Relaxed structures: F-43m BP(110) on F-43m BeTe(110)

3 cells of BP(110) on 2 of BeTe(110), with [1-1-2] along [001]; the film is strained by +1.8% and +1.8% in the plane and −0.4% along its normal. The learned potential PET-MAD placed the film on the substrate, for up to three pairs of terminations. DFT then relaxed up to 6 Å on each side of the interface, with the rest of the substrate held and the rest of the film rigid, and the same atoms of each slab alone.

The strained slab of F-43m BP(110) alone (42 B and 42 P atoms), relaxed in r2SCAN+rVV10:
84
Lattice="0 5.6448 0 -7.983 0 0 0 0 34.56" pbc="T T F"
P -7.292 0.267 6.82
P -1.97 2.148 6.819
P -4.631 4.03 6.819
B -5.422 0.089 7.275
B -0.1 1.971 7.275
B -2.76 3.854 7.273
B -2.623 1.224 8.502
P -4.592 1.263 8.503
P -7.252 3.145 8.503
B -5.284 3.105 8.502
B -7.945 4.987 8.503
P -1.93 5.027 8.503
P -7.277 0.289 10.098
B -5.288 0.278 10.109
B -7.949 2.16 10.109
P -1.955 2.17 10.098
B -2.628 4.041 10.108
P -4.616 4.051 10.098
P -4.613 1.232 11.698
B -2.622 1.225 11.698
P -7.274 3.113 11.698
B -5.282 3.107 11.698
B -7.944 4.988 11.698
P -1.953 4.995 11.698
P -7.276 0.288 13.293
B -5.285 0.281 13.293
B -7.946 2.163 13.293
P -1.954 2.169 13.293
B -2.624 4.044 13.293
P -4.615 4.051 13.293
P -4.615 1.229 14.888
B -2.624 1.222 14.888
P -7.276 3.11 14.888
B -5.285 3.104 14.888
B -7.946 4.985 14.888
P -1.954 4.992 14.888
P -7.276 0.288 16.482
B -5.285 0.281 16.482
B -7.946 2.163 16.482
P -1.954 2.169 16.482
B -2.624 4.044 16.482
P -4.615 4.051 16.482
P -4.615 1.229 18.076
B -2.624 1.222 18.076
P -7.276 3.11 18.076
B -5.285 3.104 18.076
B -7.946 4.985 18.076
P -1.954 4.992 18.076
P -7.276 0.288 19.67
B -5.285 0.281 19.67
B -7.946 2.163 19.67
P -1.954 2.169 19.67
B -2.624 4.044 19.67
P -4.615 4.051 19.67
P -4.615 1.229 21.264
B -2.624 1.222 21.264
P -7.276 3.11 21.264
B -5.285 3.104 21.264
B -7.946 4.985 21.264
P -1.954 4.992 21.264
P -7.276 0.288 22.858
B -5.285 0.281 22.858
B -7.946 2.163 22.858
P -1.954 2.169 22.858
B -2.624 4.044 22.858
P -4.615 4.051 22.858
B -2.627 1.219 24.446
B -5.288 3.101 24.446
B -7.949 4.983 24.446
P -4.617 1.228 24.453
P -7.278 3.109 24.453
P -1.956 4.991 24.453
P -7.253 0.326 26.047
P -1.931 2.208 26.047
P -4.593 4.089 26.047
B -5.284 0.288 26.062
B -7.945 2.17 26.062
B -2.623 4.051 26.062
B -2.757 1.045 27.289
B -5.418 2.926 27.289
B -0.096 4.808 27.289
P -4.628 1.218 27.742
P -7.289 3.1 27.742
P -1.967 4.982 27.742
